Relaxed point defects in CaGa2S4 (P21/c)

Each is one defect in a periodic cell, named by the atoms that it adds and removes. Nearby atoms may have rearranged, and its site needn't be the most stable one. Unless it was free, the lattice is the bulk crystal's, which may come from another functional.

Ni in place of one Ga atom (Ca24Ga47NiS96, charge -3, atomic moments summing to 1.4 μB), loosely relaxed in r2SCAN:
168
Lattice="-9.5425 0 6.4709 2.6984 0 12.9469 0 27.1354 0" pbc="T T T"
S -0.039 17.094 0.43
S -0.107 24.461 0.562
Ca 0.13 5.266 0.653
Ga -0.406 1.735 1.516
S -2.263 6.862 1.645
S -2.171 0.381 1.686
Ga -0.737 15.333 1.696
Ga -3.002 23.008 2.397
Ca -1.198 18.905 2.568
S -1.015 10.929 2.682
S -1.112 3.515 2.775
Ca -3.641 1.91 3.609
Ga -3.206 15.004 3.575
S -1.2 23.583 3.699
S -1.246 16.218 3.756
Ga -5.429 20.697 3.808
Ca -1.008 8.312 3.885
S -4.602 22.819 4.048
Ga 0.67 4.075 4.095
S -5.001 16.232 4.075
S -3.494 19.542 4.397
S -3.927 26.339 4.647
Ga -1.547 11.833 4.739
S -0.136 26.737 4.745
S -3.403 6.709 4.882
S -3.31 13.183 4.911
S 0.022 20.301 4.91
Ga -1.886 25.359 4.95
S -6.765 12.819 5.049
S 0.495 12.803 5.053
S -7.174 5.988 5.234
S 0.086 5.984 5.231
S -5.677 2.656 5.578
Ga -4.155 17.688 5.605
S -6.117 9.293 5.678
S 1.143 9.291 5.675
S -2.155 2.637 5.93
Ca -2.503 21.825 5.888
Ga -5.32 7.193 5.996
S -2.251 10.054 6.001
Ga -7.471 1.401 6.123
Ga -0.209 1.383 6.12
Ca 0.196 15.539 6.108
Ca -6.989 15.637 6.137
Ca -4.788 11.673 6.834
Ga -4.35 25.722 6.837
S -2.306 17.089 6.883
Ni -6.527 20.021 6.979
Ga 0.789 19.952 6.995
S -2.392 24.503 7.027
Ca -2.146 5.263 7.124
S -5.722 17.939 7.188
Ga -7.726 9.495 7.329
Ga -0.47 9.496 7.321
S -6.13 24.487 7.396
S 1.124 24.471 7.401
S -4.655 21.152 7.656
S -8.542 13.944 7.949
S -5.066 14.367 7.874
Ga -2.679 1.748 7.996
S -1.294 13.951 7.979
S -4.545 6.858 8.117
S -8.449 20.384 8.108
S -1.102 20.431 8.12
S -4.452 0.411 8.162
Ga -3.027 15.358 8.168
S -7.905 0.766 8.297
S -0.642 0.765 8.302
S -8.314 7.586 8.467
S -1.054 7.587 8.463
S -6.816 10.918 8.811
S 0.438 10.918 8.806
Ga -5.181 22.981 8.82
S -7.262 4.279 8.917
S 0.007 4.281 8.919
Ca -3.73 18.862 8.955
Ga -6.463 6.38 9.231
Ga 0.8 6.385 9.232
S -3.306 10.92 9.151
S -3.384 3.526 9.255
Ga -8.608 12.182 9.345
Ga -1.359 12.17 9.349
Ca -8.157 25.145 9.355
Ca -0.921 25.158 9.378
Ca -5.924 1.913 10.084
Ca 1.335 1.904 10.093
Ga -5.488 15.001 10.052
Ga 1.768 14.981 10.061
Ga -7.67 20.766 10.133
S -3.544 16.232 10.24
Ga -0.371 20.753 10.235
S -3.419 23.628 10.191
Ca -3.291 8.308 10.357
S -6.802 22.833 10.492
S 0.457 22.83 10.549
Ga -1.6 4.09 10.57
S -7.29 16.23 10.614
S -0.038 16.212 10.599
S 1.461 19.535 10.938
S -5.814 19.566 10.952
S -6.202 26.337 11.126
S 1.062 26.317 11.133
Ga -3.839 11.825 11.208
S -2.421 26.779 11.22
S -2.275 20.25 11.326
S -5.686 6.708 11.353
S 1.576 6.711 11.356
S -5.605 13.174 11.376
S 1.652 13.154 11.376
Ga -4.149 25.379 11.439
S -1.796 12.792 11.527
S -2.195 5.993 11.708
S -7.963 2.647 12.048
S -0.695 2.668 12.061
Ga 0.857 17.649 12.084
Ga -6.383 17.672 12.092
S -1.141 9.294 12.151
Ca -4.675 21.862 12.275
S -4.443 2.655 12.405
Ga -7.603 7.192 12.467
Ga -0.34 7.196 12.47
S -4.534 10.05 12.479
Ga -2.491 1.414 12.6
Ca -2.075 15.528 12.579
Ca -7.063 11.665 13.314
Ca 0.195 11.661 13.315
Ga -6.63 25.717 13.309
Ga 0.637 25.682 13.317
S -4.585 17.095 13.397
Ga -1.522 19.958 13.453
S -4.677 24.497 13.504
Ca -4.432 5.272 13.601
S -0.727 17.86 13.749
Ga -2.751 9.498 13.8
S -7.966 17.856 13.766
S -1.18 24.473 13.862
S 0.318 21.163 14.137
S -6.908 21.155 14.185
S -7.36 14.372 14.339
S -0.087 14.365 14.336
S -3.587 13.922 14.416
Ga -4.97 1.754 14.465
S -6.738 0.405 14.632
S -6.825 6.865 14.59
S -3.404 20.475 14.552
Ga -5.306 15.328 14.656
S -2.929 0.778 14.774
S -3.334 7.589 14.941
S -1.838 10.915 15.287
S -2.28 4.283 15.392
Ga -7.507 23.033 15.354
S -5.582 10.922 15.635
Ca -5.77 18.857 15.571
S -5.676 3.527 15.728
Ga -1.482 6.385 15.707
Ga -3.632 12.171 15.83
Ca -3.202 25.167 15.844
S -5.818 16.187 16.724
S -5.705 23.596 16.659
Ca -5.571 8.312 16.836
Ga -3.888 4.083 17.042
Ga -6.1 11.834 17.695
S -4.711 26.764 17.686
S -4.588 20.093 17.787
Ga -6.428 25.354 17.93
Ca -6.772 21.736 18.816
S -6.724 2.644 18.878
S -6.809 10.054 18.955

Ni in place of one Ga atom (Ca24Ga47NiS96, charge -2, atomic moments summing to 0.9 μB), loosely relaxed in r2SCAN:
168
Lattice="-9.5425 0 6.4709 2.6984 0 12.9469 0 27.1354 0" pbc="T T T"
S -0.045 17.089 0.434
S -0.098 24.473 0.568
Ca 0.124 5.237 0.665
Ga -0.404 1.742 1.52
S -2.307 6.866 1.605
S -2.177 0.408 1.671
Ga -0.74 15.334 1.7
Ga -3.003 23.011 2.4
Ca -1.208 18.908 2.576
S -1.01 10.915 2.687
S -1.108 3.533 2.781
Ca -3.631 1.88 3.629
Ga -3.206 15.006 3.582
S -1.196 23.591 3.699
S -1.243 16.205 3.764
Ga -5.435 20.698 3.809
Ca -1.015 8.342 3.898
Ga 0.678 4.062 4.102
S -5.007 16.217 4.089
S -4.598 22.818 4.053
S -3.503 19.538 4.401
Ga -1.551 11.829 4.741
S -3.93 26.339 4.652
S -0.151 26.76 4.725
S -3.447 6.704 4.842
S -3.324 13.158 4.893
S 0.016 20.303 4.914
Ga -1.885 25.358 4.952
S -6.773 12.808 5.059
S 0.488 12.794 5.062
S -7.175 5.99 5.243
S 0.086 5.987 5.24
S -5.67 2.662 5.589
Ga -4.161 17.687 5.611
S -6.115 9.299 5.674
S 1.145 9.298 5.672
S -2.148 2.652 5.934
Ca -2.502 21.82 5.891
Ga -5.344 7.207 5.962
S -2.25 10.037 6.006
Ga -7.462 1.395 6.133
Ga -0.206 1.377 6.126
Ca 0.193 15.556 6.125
Ca -6.997 15.652 6.152
Ga -4.344 25.721 6.844
Ca -4.782 11.706 6.855
S -2.308 17.087 6.888
Ni -6.532 20.023 6.99
Ga 0.782 19.958 6.999
S -2.385 24.515 7.034
Ca -2.152 5.235 7.136
S -5.723 17.941 7.2
Ga -7.722 9.511 7.335
Ga -0.465 9.512 7.329
S -6.127 24.502 7.407
S 1.126 24.488 7.412
S -4.658 21.156 7.653
S -8.559 13.925 7.933
S -5.072 14.374 7.878
Ga -2.678 1.755 7.998
S -1.311 13.934 7.962
S -4.46 0.437 8.144
S -4.588 6.863 8.077
S -8.456 20.377 8.111
S -1.108 20.435 8.125
Ga -3.03 15.364 8.174
S -7.908 0.774 8.306
S -0.646 0.775 8.309
S -8.316 7.585 8.475
S -1.054 7.586 8.473
S -6.814 10.915 8.822
S 0.442 10.916 8.817
Ga -5.182 22.979 8.823
S -7.258 4.273 8.913
S 0.011 4.275 8.914
Ca -3.732 18.872 8.967
Ga -6.487 6.368 9.197
Ga 0.776 6.371 9.198
S -3.298 10.91 9.156
S -3.379 3.545 9.261
Ga -8.607 12.191 9.354
Ga -1.354 12.181 9.356
Ca -8.157 25.128 9.37
Ca -0.921 25.143 9.394
Ca -5.915 1.883 10.104
Ca 1.344 1.872 10.113
Ga -5.488 15.006 10.059
Ga 1.769 14.982 10.069
Ga -7.676 20.76 10.134
S -3.543 16.224 10.249
Ga -0.377 20.753 10.239
S -3.418 23.632 10.193
Ca -3.298 8.34 10.368
S -6.803 22.827 10.493
Ga -1.592 4.08 10.578
S -7.293 16.218 10.627
S -0.04 16.199 10.611
S 0.459 22.83 10.553
S 1.454 19.531 10.938
S -5.819 19.561 10.956
S -6.205 26.336 11.13
S 1.059 26.316 11.141
Ga -3.842 11.823 11.209
S -2.437 26.803 11.205
S -5.73 6.704 11.313
S 1.532 6.706 11.315
S -2.28 20.255 11.33
S 1.642 13.13 11.36
S -5.616 13.153 11.359
Ga -4.148 25.378 11.442
S -1.802 12.784 11.535
S -2.198 5.996 11.717
S -7.958 2.651 12.058
S -0.686 2.676 12.071
S -1.138 9.3 12.146
Ga -6.389 17.671 12.099
Ga 0.848 17.651 12.09
Ca -4.68 21.858 12.28
S -4.434 2.667 12.41
Ga -7.627 7.206 12.433
Ga -0.364 7.209 12.436
S -4.533 10.034 12.482
Ga -2.481 1.41 12.613
Ca -2.079 15.544 12.595
Ca -7.056 11.699 13.334
Ca 0.201 11.692 13.336
Ga -6.624 25.718 13.316
Ga 0.646 25.681 13.329
S -4.587 17.09 13.403
Ga -1.53 19.963 13.457
S -4.67 24.51 13.511
Ca -4.44 5.244 13.614
Ga -2.747 9.513 13.805
S -7.968 17.861 13.772
S -0.732 17.864 13.756
S -1.178 24.489 13.872
S 0.312 21.17 14.138
S -6.912 21.161 14.186
S -7.367 14.377 14.345
S -0.094 14.369 14.34
S -3.605 13.902 14.402
Ga -4.968 1.759 14.467
S -6.869 6.869 14.549
S -6.746 0.431 14.614
S -3.412 20.48 14.554
Ga -5.31 15.33 14.662
S -2.932 0.787 14.784
S -3.334 7.587 14.95
S -1.834 10.91 15.298
S -2.277 4.275 15.387
Ga -7.509 23.034 15.357
S -5.576 10.91 15.639
Ca -5.775 18.862 15.575
S -5.672 3.544 15.734
Ga -1.506 6.369 15.672
Ga -3.628 12.178 15.84
Ca -3.2 25.152 15.859
S -5.817 16.178 16.733
S -5.705 23.604 16.661
Ca -5.578 8.341 16.848
Ga -3.881 4.07 17.049
Ga -6.104 11.828 17.697
S -4.726 26.787 17.669
S -4.59 20.096 17.793
Ga -6.428 25.355 17.932
Ca -6.777 21.73 18.819
S -6.714 2.656 18.882
S -6.808 10.035 18.96

Ni in place of one Ga atom (Ca24Ga47NiS96, atomic moments summing to 2.4 μB), relaxed in r2SCAN:
168
Lattice="-9.5425 0 6.4709 2.6984 0 12.9469 0 27.1354 0" pbc="T T T"
S -0.028 17.104 0.455
S -0.11 24.477 0.548
Ca 0.119 5.221 0.652
Ni -0.386 1.763 1.505
S -2.313 6.852 1.595
S -2.041 0.387 1.729
Ga -0.738 15.326 1.717
Ga -2.949 23.078 2.384
Ca -1.258 18.817 2.583
S -1.083 3.498 2.731
S -1.028 10.922 2.677
Ca -3.606 1.926 3.581
Ga -3.217 14.978 3.585
S -1.158 23.605 3.703
S -1.263 16.214 3.781
Ga -5.333 20.773 3.751
Ca -1.026 8.319 3.877
S -4.552 22.865 4.043
Ga 0.674 4.053 4.082
S -5.012 16.229 4.127
S -3.501 19.557 4.47
S -3.892 26.347 4.64
Ga -1.561 11.811 4.737
S -3.457 6.704 4.831
S -0.08 26.71 4.827
S -3.308 13.179 4.937
S 0.029 20.274 4.875
Ga -1.855 25.375 4.982
S -6.776 12.772 5.058
S 0.486 12.771 5.059
S -7.184 5.982 5.236
S 0.078 5.977 5.221
S -5.678 2.651 5.588
Ga -4.101 17.645 5.613
S -6.136 9.289 5.655
S 1.128 9.285 5.659
Ca -2.397 21.891 5.824
S -2.154 2.646 5.907
Ga -5.352 7.2 5.954
S -2.263 10.033 6.004
Ga -7.484 1.41 6.148
Ga -0.203 1.408 6.123
Ca -7.046 15.488 6.098
Ca 0.214 15.488 6.098
Ca -4.791 11.647 6.836
Ga -4.35 25.732 6.82
S -2.309 17.105 6.928
Ga -6.476 19.94 6.988
Ga 0.786 19.939 6.99
S -2.408 24.482 7.033
Ca -2.163 5.247 7.111
Ga -7.733 9.49 7.322
Ga -0.472 9.493 7.321
S -5.697 17.848 7.28
S -6.15 24.489 7.362
S 1.118 24.474 7.371
S -4.646 21.157 7.71
S -5.064 14.364 7.876
Ga -2.693 1.76 7.973
S -8.531 13.957 7.998
S -1.269 13.958 7.999
S -4.592 6.872 8.068
S -8.374 20.433 8.109
S -1.11 20.435 8.112
S -4.443 0.394 8.172
Ga -3.018 15.326 8.19
S -7.933 0.827 8.323
S -0.647 0.804 8.307
S -8.327 7.579 8.466
S -1.064 7.58 8.467
S -6.822 10.908 8.808
S 0.439 10.908 8.809
S -7.255 4.279 8.901
S -0.007 4.275 8.895
Ga -5.243 23.073 8.85
Ca -3.54 18.816 9.057
S -3.396 3.536 9.24
Ga -6.489 6.372 9.189
Ga 0.769 6.366 9.191
S -3.309 10.924 9.151
Ca -8.19 25.241 9.329
Ca -0.915 25.216 9.336
Ga -8.618 12.158 9.351
Ga -1.356 12.16 9.352
Ca -5.916 1.925 10.082
Ca 1.344 1.918 10.083
Ga -5.498 14.978 10.057
Ga 1.763 14.977 10.059
Ga -7.618 20.774 10.224
Ga -0.354 20.769 10.227
S -3.448 23.6 10.168
S -3.544 16.213 10.254
Ca -3.308 8.324 10.355
S -6.841 22.866 10.514
S 0.429 22.859 10.521
Ga -1.605 4.073 10.559
S -7.294 16.23 10.598
S -0.033 16.228 10.601
S -5.782 19.56 10.942
S 1.48 19.554 10.945
S -6.194 26.343 11.116
S 1.07 26.338 11.115
Ga -3.84 11.814 11.211
S -2.403 26.75 11.227
S -5.733 6.707 11.306
S 1.526 6.697 11.305
S -2.251 20.274 11.347
S -5.589 13.18 11.409
S 1.672 13.178 11.41
Ga -4.149 25.38 11.429
S -1.794 12.773 11.532
S -2.207 5.983 11.706
S -0.694 2.659 12.048
S -7.949 2.658 12.057
S -1.15 9.285 12.137
Ga -6.383 17.648 12.083
Ga 0.878 17.644 12.087
Ca -4.682 21.896 12.293
S -4.442 2.641 12.406
Ga -7.634 7.193 12.422
Ga -0.37 7.192 12.427
S -4.54 10.035 12.479
Ga -2.489 1.408 12.582
Ca -2.068 15.489 12.572
Ca -7.07 11.648 13.308
Ca 0.191 11.648 13.311
Ga -6.63 25.724 13.295
Ga 0.65 25.733 13.295
S -4.592 17.105 13.399
Ga -1.496 19.943 13.463
S -4.67 24.495 13.493
Ca -4.451 5.244 13.596
Ga -2.751 9.493 13.797
S -7.979 17.847 13.751
S -0.717 17.851 13.754
S -1.158 24.515 13.859
S -6.92 21.149 14.182
S 0.334 21.165 14.181
S -7.346 14.363 14.348
S -0.085 14.364 14.351
Ga -4.952 1.75 14.473
S -6.877 6.857 14.538
S -3.552 13.957 14.471
S -3.393 20.437 14.583
S -6.695 0.374 14.667
Ga -5.301 15.325 14.661
S -2.894 0.791 14.769
S -3.346 7.579 14.942
S -1.842 10.909 15.283
Ga -7.513 23.062 15.328
S -2.291 4.273 15.378
Ca -5.818 18.811 15.529
S -5.591 10.921 15.623
S -5.675 3.519 15.741
Ga -1.512 6.366 15.664
Ga -3.639 12.159 15.825
Ca -3.203 25.226 15.823
S -5.72 23.602 16.642
S -5.825 16.211 16.726
Ca -5.594 8.319 16.829
Ga -3.881 4.067 17.052
Ga -6.123 11.81 17.684
S -4.673 26.746 17.74
S -4.531 20.272 17.818
Ga -6.423 25.379 17.911
Ca -6.955 21.887 18.766
S -6.749 2.618 18.906
S -6.826 10.032 18.951

Ni in place of one Ga atom (Ca24Ga47NiS96, charge +3, atomic moments summing to 1.5 μB), loosely relaxed in r2SCAN:
168
Lattice="-9.5425 0 6.4709 2.6984 0 12.9469 0 27.1354 0" pbc="T T T"
S -0.017 17.085 0.445
S -0.131 24.446 0.518
Ca 0.088 5.299 0.676
Ga -0.401 1.767 1.551
S -2.333 6.852 1.582
Ga -0.747 15.327 1.709
S -2.086 0.321 1.834
Ga -2.924 23.116 2.402
Ca -1.234 18.817 2.588
S -1.024 10.918 2.703
S -1.163 3.522 2.817
Ca -3.779 1.922 3.429
Ga -3.206 14.988 3.59
S -1.103 23.836 3.719
S -1.249 16.209 3.772
Ga -5.292 20.79 3.77
Ca -1.036 8.319 3.895
Ga 0.645 4.062 4.108
S -5.007 16.229 4.109
S -4.48 22.883 4.086
S -3.477 19.558 4.474
S -3.995 26.383 4.647
S -3.459 6.634 4.837
Ga -1.528 11.804 4.765
S 0.03 20.308 4.869
S -3.252 13.212 4.998
Ga -1.979 25.438 5.039
S -6.734 12.783 5.051
S 0.519 12.784 5.053
S -0.47 0.152 5.155
S -7.193 5.96 5.241
S 0.065 5.967 5.269
S -5.644 2.636 5.528
Ga -4.096 17.646 5.601
S -6.114 9.262 5.678
S 1.131 9.296 5.658
S -1.538 1.802 5.875
Ca -2.363 21.864 5.858
Ga -5.351 7.162 5.958
S -2.243 10.038 6.04
Ga -7.465 1.403 6.1
Ca -7.034 15.503 6.09
Ca 0.227 15.509 6.094
Ni 0.545 1.392 6.821
Ga -4.415 25.669 6.813
Ca -4.778 11.63 6.853
S -2.302 17.093 6.914
Ga -6.459 19.918 6.981
Ga 0.793 19.935 6.978
S -2.436 24.502 7.057
Ca -2.131 5.426 7.185
Ga -7.705 9.488 7.344
Ga -0.433 9.517 7.343
S -5.68 17.833 7.276
S -6.178 24.375 7.261
S 1.036 24.468 7.378
S -4.617 21.132 7.705
S -8.568 13.913 7.943
S -1.309 13.921 7.94
S -5.077 14.348 7.893
S -4.483 0.35 8.124
Ga -2.548 1.416 8.12
S -4.591 6.835 8.081
S -8.35 20.414 8.103
S -1.092 20.427 8.118
Ga -3.031 15.331 8.177
S -7.9 0.754 8.278
S -8.322 7.59 8.494
S -1.017 7.617 8.527
S -0.533 0.618 8.624
S -6.8 10.91 8.833
S 0.467 10.933 8.836
Ga -5.257 23.013 8.825
S 0.046 4.25 8.866
S -7.305 4.282 8.901
S -3.252 3.399 9.013
Ca -3.518 18.806 9.066
Ga -6.501 6.368 9.2
Ga 0.811 6.357 9.192
S -3.301 10.929 9.177
Ca -8.125 25.123 9.177
Ga -8.61 12.142 9.356
Ga -1.348 12.157 9.358
Ca -0.958 25.062 9.475
Ca -5.907 1.965 9.984
Ga -5.489 14.99 10.06
Ga 1.773 14.994 10.065
S -3.53 16.205 10.247
Ga -0.335 20.736 10.234
Ga -7.607 20.752 10.217
S -3.51 23.636 10.177
Ca 1.387 1.935 10.26
Ca -3.322 8.338 10.375
Ga -1.569 4.033 10.506
S 0.47 22.825 10.533
S -6.844 22.858 10.491
S -7.289 16.234 10.584
S -0.032 16.228 10.601
S 1.503 19.539 10.935
S -5.77 19.567 10.943
S -6.356 26.359 11.059
S -2.53 26.802 11.144
Ga -3.804 11.813 11.242
S 1.016 26.336 11.175
S -5.749 6.729 11.304
S 1.527 6.681 11.314
S -2.228 20.303 11.369
Ga -4.272 25.427 11.383
S -1.758 12.794 11.528
S -5.534 13.216 11.468
S 1.737 13.219 11.477
S -2.208 5.94 11.633
S -7.806 2.705 11.983
S -0.721 2.654 12.082
S -1.156 9.272 12.134
Ga 0.888 17.647 12.087
Ga -6.377 17.654 12.072
S -4.431 2.753 12.282
Ca -4.681 21.901 12.308
Ga -7.637 7.211 12.438
Ga -0.389 7.173 12.402
Ga -2.552 1.425 12.546
S -4.524 10.051 12.515
Ca -2.054 15.524 12.58
Ga -6.754 25.699 13.224
Ca -7.053 11.642 13.325
Ca 0.201 11.63 13.322
Ga 0.63 25.715 13.342
S -4.584 17.103 13.389
Ga -1.456 19.988 13.486
S -4.763 24.607 13.48
Ca -4.467 5.324 13.556
S -7.964 17.853 13.743
Ga -2.725 9.492 13.819
S -0.689 17.887 13.763
S -1.191 24.497 13.856
S -6.911 21.162 14.157
S 0.389 21.208 14.226
S -7.063 0.614 14.324
Ga -5.096 1.895 14.294
S -3.591 13.922 14.413
S -7.359 14.357 14.366
S -0.098 14.353 14.366
S -6.854 6.889 14.543
S -3.352 20.503 14.597
S -3.129 0.774 14.684
Ga -5.311 15.336 14.652
S -3.336 7.588 14.961
S -2.344 4.279 15.321
S -1.819 10.917 15.304
Ga -7.519 23.039 15.309
Ca -5.787 18.826 15.521
S -5.582 10.922 15.649
S -5.733 3.532 15.723
Ga -1.516 6.358 15.655
Ga -3.629 12.15 15.826
Ca -3.236 25.174 15.823
S -5.727 23.626 16.606
S -5.813 16.219 16.715
Ca -5.583 8.325 16.852
Ga -3.902 4.077 17.018
S -4.844 26.853 17.538
Ga -6.084 11.806 17.711
S -4.5 20.298 17.817
Ga -6.476 25.365 17.893
Ca -6.918 21.842 18.764
S -6.692 2.7 18.945
S -6.802 10.041 18.981

Ni in place of one Ga atom (Ca24Ga47NiS96, charge +2, atomic moments summing to 0.9 μB), loosely relaxed in r2SCAN:
168
Lattice="-9.5425 0 6.4709 2.6984 0 12.9469 0 27.1354 0" pbc="T T T"
S 0.026 17.109 0.478
S -0.157 24.506 0.519
S -2.246 6.675 1.547
Ga -0.416 1.702 1.592
Ga -0.687 15.327 1.733
S -2.097 0.292 1.948
Ga -2.9 23.152 2.447
Ca -1.205 18.791 2.618
S -0.978 10.921 2.666
S -1.055 3.282 3.179
Ca -3.92 1.867 3.536
Ga -3.184 14.98 3.582
S -1.224 16.201 3.799
Ga -5.266 20.782 3.797
S -1.089 23.916 3.783
Ca -0.994 8.356 3.852
S -4.976 16.235 4.128
S -4.465 22.885 4.115
S -3.458 19.552 4.512
Ga -1.522 11.814 4.726
S -3.994 26.355 4.701
S -3.394 6.697 4.778
Ni -0.663 1.918 4.922
S -3.277 13.168 4.916
S -7.182 20.316 4.894
S 0.036 20.306 4.897
S -6.732 12.772 5.052
S 0.52 12.773 5.057
S -7.119 6.058 5.165
Ga -1.971 25.462 5.178
S 0.16 5.995 5.258
S -5.775 2.688 5.606
S -6.076 9.33 5.614
Ga -4.067 17.619 5.638
S -2.461 2.663 5.847
Ga -5.267 7.27 5.906
Ca -2.362 21.833 5.89
S -0.408 0.057 6.045
S -2.222 10.018 5.985
Ga -7.552 1.414 6.133
Ca -7.007 15.478 6.102
Ca 0.249 15.483 6.11
Ca -4.733 11.683 6.844
Ga -4.487 25.638 6.84
Ca -9.279 5.431 6.912
S -2.27 17.101 6.951
Ga -6.447 19.9 7
Ga 0.803 19.922 7.006
Ca -2.175 5.279 7.099
S -2.518 24.437 7.126
Ga -0.427 9.515 7.298
Ga -7.682 9.552 7.278
S -5.667 17.823 7.303
S -6.217 24.306 7.296
S 1.043 24.445 7.419
S -4.595 21.098 7.736
Ga -2.843 1.634 7.862
S -5.022 14.368 7.881
S -0.875 0.433 8.022
S -4.531 6.878 8.021
S -8.494 13.947 7.993
S -1.224 13.942 8.005
S -4.634 0.346 8.105
S -8.333 20.421 8.128
Ga -2.97 15.31 8.208
S -1.075 20.431 8.154
S -7.93 0.734 8.31
S -8.283 7.624 8.426
S -1.013 7.556 8.405
S -0.006 4.201 8.839
S -7.243 4.326 8.765
S -6.768 10.912 8.801
S 0.486 10.883 8.815
Ga -5.27 22.957 8.86
Ga 0.789 6.322 9.118
Ga -6.445 6.437 9.114
S -3.256 10.924 9.148
Ca -3.494 18.764 9.097
S -3.378 3.423 9.187
Ca -8.114 25.078 9.221
Ga -8.565 12.164 9.356
Ga -1.298 12.157 9.371
Ca -1.005 25.005 9.498
Ca -5.923 1.905 10.015
Ca 1.365 1.939 10.132
Ga -5.468 14.97 10.059
Ga 1.789 14.995 10.058
S -3.523 23.589 10.205
Ca -3.246 8.356 10.342
S -3.504 16.184 10.276
Ga -7.592 20.718 10.25
Ga -0.314 20.714 10.272
Ga -1.598 4.05 10.516
Ga -8.633 4.25 10.54
S -6.846 22.83 10.535
S -7.258 16.226 10.61
S 0.002 16.254 10.625
S 0.461 22.816 10.579
S -5.75 19.549 10.977
S 1.538 19.553 10.983
S -6.378 26.343 11.135
S -2.599 26.816 11.075
S -5.703 6.683 11.243
S 1.547 6.691 11.225
Ga -3.796 11.806 11.214
S 0.964 26.392 11.162
S -5.555 13.158 11.395
S 1.697 13.182 11.39
S -2.209 20.296 11.406
Ga -4.298 25.386 11.397
S -1.753 12.763 11.544
S -2.195 5.948 11.655
S -8.155 2.457 11.802
S -0.77 2.589 12.017
S -1.08 9.238 12.141
S -8.365 9.319 12.096
Ga -6.348 17.621 12.111
Ga 0.925 17.642 12.128
Ca -4.672 21.861 12.346
S -4.577 2.67 12.392
Ga -0.336 7.136 12.402
Ga -7.548 7.268 12.403
Ga -2.623 1.405 12.516
S -4.494 10.004 12.464
Ca -2.019 15.502 12.594
Ca -7.037 11.688 13.314
Ca 0.239 11.672 13.311
Ga -6.721 25.719 13.343
S -4.545 17.125 13.421
Ga 0.599 25.748 13.352
Ga -1.424 20 13.522
S -4.74 24.54 13.486
Ca -4.432 5.288 13.564
Ga -2.698 9.505 13.776
S -7.949 17.848 13.773
S -0.659 17.904 13.801
S -1.192 24.506 13.881
S -6.899 21.146 14.194
S 0.423 21.233 14.284
S -7.303 14.387 14.351
S -0.039 14.38 14.35
Ga -5.067 1.748 14.46
S -6.832 6.825 14.506
S -3.507 13.962 14.468
S -6.843 0.419 14.645
S -3.329 20.5 14.628
S -3.041 0.711 14.678
Ga -5.251 15.333 14.677
S -3.287 7.569 14.904
S -2.319 4.257 15.347
S -1.79 10.899 15.276
Ga -7.537 23.014 15.343
Ga -1.479 6.345 15.626
S -5.543 10.952 15.6
Ca -5.764 18.798 15.554
S -5.72 3.52 15.761
Ga -3.576 12.169 15.823
Ca -3.253 25.147 15.835
S -5.75 23.642 16.632
S -5.787 16.211 16.741
Ca -5.56 8.391 16.77
Ga -3.908 4.11 17.02
Ga -6.086 11.839 17.662
S -4.784 26.803 17.675
Ga -6.515 25.401 17.872
Ca -6.908 21.856 18.805
S -6.782 10.036 18.916
S -6.82 2.697 19.001
